Relaxed structures: NaCaLuH6

Hydrostatic pressure was applied to NaCaLuH6. The atoms and the lattice relaxed at each pressure.

NaCaLuH6 (P-6), relaxed in PBEsol+D3(BJ) (GPAW):
{"group": "P-6", "cell": {"a": 5.604, "c": 3.326}, "sites": [["Ca", "1c", "1/3", "2/3", 0], ["H", "3j", 0.4287, 0.1036, 0], ["H", "3k", 0.0617, 0.6959, 0.5], ["Lu", "1f", "2/3", "1/3", 0.5], ["Na", "1a", 0, 0, 0]]}

NaCaLuH6 (P-6), relaxed in mBEEF (VASP):
{"group": "P-6", "cell": {"a": 5.784, "c": 3.419}, "sites": [["Ca", "1c", "1/3", "2/3", 0], ["H", "3j", 0.4272, 0.1064, 0], ["H", "3k", 0.0555, 0.6866, 0.5], ["Lu", "1f", "2/3", "1/3", 0.5], ["Na", "1a", 0, 0, 0]]}

NaCaLuH6 (P-6), at 2.5 GPa, relaxed in HSE06 (our DFT code):
{"group": "P-6", "cell": {"a": 5.671, "c": 3.362}, "sites": [["Ca", "1c", "1/3", "2/3", 0], ["H", "3j", 0.4263, 0.1023, 0], ["H", "3k", 0.0624, 0.6956, 0.5], ["Lu", "1f", "2/3", "1/3", 0.5], ["Na", "1a", 0, 0, 0]]}

NaCaLuH6 (P-6), at 2.5 GPa, relaxed in PBEsol (our DFT code):
{"group": "P-6", "cell": {"a": 5.606, "c": 3.326}, "sites": [["Ca", "1c", "1/3", "2/3", 0], ["H", "3j", 0.4288, 0.1033, 0], ["H", "3k", 0.062, 0.6953, 0.5], ["Lu", "1f", "2/3", "1/3", 0.5], ["Na", "1a", 0, 0, 0]]}

NaCaLuH6 (P-6), at 2.5 GPa, relaxed in r2SCAN (our DFT code):
{"group": "P-6", "cell": {"a": 5.655, "c": 3.344}, "sites": [["Ca", "1c", "1/3", "2/3", 0], ["H", "3j", 0.4272, 0.1023, 0], ["H", "3k", 0.0607, 0.6952, 0.5], ["Lu", "1f", "2/3", "1/3", 0.5], ["Na", "1a", 0, 0, 0]]}

NaCaLuH6 (P-6), at 2.5 GPa, relaxed in r2SCAN+rVV10 (our DFT code):
{"group": "P-6", "cell": {"a": 5.633, "c": 3.334}, "sites": [["Ca", "1c", "1/3", "2/3", 0], ["H", "3j", 0.4268, 0.1021, 0], ["H", "3k", 0.0612, 0.6971, 0.5], ["Lu", "1f", "2/3", "1/3", 0.5], ["Na", "1a", 0, 0, 0]]}

NaCaLuH6 (P-6), at 5 GPa, relaxed in HSE06 (our DFT code):
{"group": "P-6", "cell": {"a": 5.589, "c": 3.329}, "sites": [["Ca", "1c", "1/3", "2/3", 0], ["H", "3j", 0.4255, 0.1016, 0], ["H", "3k", 0.064, 0.7007, 0.5], ["Lu", "1f", "2/3", "1/3", 0.5], ["Na", "1a", 0, 0, 0]]}

NaCaLuH6 (P-6), at 5 GPa, relaxed in PBEsol (our DFT code):
{"group": "P-6", "cell": {"a": 5.526, "c": 3.295}, "sites": [["Ca", "1c", "1/3", "2/3", 0], ["H", "3j", 0.4279, 0.1027, 0], ["H", "3k", 0.0638, 0.7005, 0.5], ["Lu", "1f", "2/3", "1/3", 0.5], ["Na", "1a", 0, 0, 0]]}

NaCaLuH6 (P-6), at 5 GPa, relaxed in r2SCAN (our DFT code):
{"group": "P-6", "cell": {"a": 5.576, "c": 3.311}, "sites": [["Ca", "1c", "1/3", "2/3", 0], ["H", "3j", 0.4263, 0.1017, 0], ["H", "3k", 0.0622, 0.7, 0.5], ["Lu", "1f", "2/3", "1/3", 0.5], ["Na", "1a", 0, 0, 0]]}

NaCaLuH6 (P-6), at 5 GPa, relaxed in r2SCAN+rVV10 (our DFT code):
{"group": "P-6", "cell": {"a": 5.555, "c": 3.303}, "sites": [["Ca", "1c", "1/3", "2/3", 0], ["H", "3j", 0.426, 0.1015, 0], ["H", "3k", 0.0628, 0.7019, 0.5], ["Lu", "1f", "2/3", "1/3", 0.5], ["Na", "1a", 0, 0, 0]]}

NaCaLuH6 (P-6), at 10 GPa, relaxed in HSE06 (our DFT code):
{"group": "P-6", "cell": {"a": 5.453, "c": 3.275}, "sites": [["Ca", "1c", "1/3", "2/3", 0], ["H", "3j", 0.4241, 0.1009, 0], ["H", "3k", 0.067, 0.709, 0.5], ["Lu", "1f", "2/3", "1/3", 0.5], ["Na", "1a", 0, 0, 0]]}

NaCaLuH6 (P-6), at 10 GPa, relaxed in PBEsol (our DFT code):
{"group": "P-6", "cell": {"a": 5.393, "c": 3.245}, "sites": [["Ca", "1c", "1/3", "2/3", 0], ["H", "3j", 0.4264, 0.1022, 0], ["H", "3k", 0.0669, 0.709, 0.5], ["Lu", "1f", "2/3", "1/3", 0.5], ["Na", "1a", 0, 0, 0]]}

NaCaLuH6 (P-6), at 10 GPa, relaxed in r2SCAN (our DFT code):
{"group": "P-6", "cell": {"a": 5.443, "c": 3.258}, "sites": [["Ca", "1c", "1/3", "2/3", 0], ["H", "3j", 0.4249, 0.1011, 0], ["H", "3k", 0.065, 0.7079, 0.5], ["Lu", "1f", "2/3", "1/3", 0.5], ["Na", "1a", 0, 0, 0]]}

NaCaLuH6 (P-6), at 10 GPa, relaxed in PBEsol+D3(BJ) (GPAW):
{"group": "P-6", "cell": {"a": 5.322, "c": 3.219}, "sites": [["Ca", "1c", "1/3", "2/3", 0], ["H", "3j", 0.4256, 0.1025, 0], ["H", "3k", 0.0684, 0.7141, 0.5], ["Lu", "1f", "2/3", "1/3", 0.5], ["Na", "1a", 0, 0, 0]]}

NaCaLuH6 (P-6), at 10 GPa, relaxed in r2SCAN+rVV10 (our DFT code):
{"group": "P-6", "cell": {"a": 5.425, "c": 3.251}, "sites": [["Ca", "1c", "1/3", "2/3", 0], ["H", "3j", 0.4246, 0.101, 0], ["H", "3k", 0.0656, 0.7096, 0.5], ["Lu", "1f", "2/3", "1/3", 0.5], ["Na", "1a", 0, 0, 0]]}
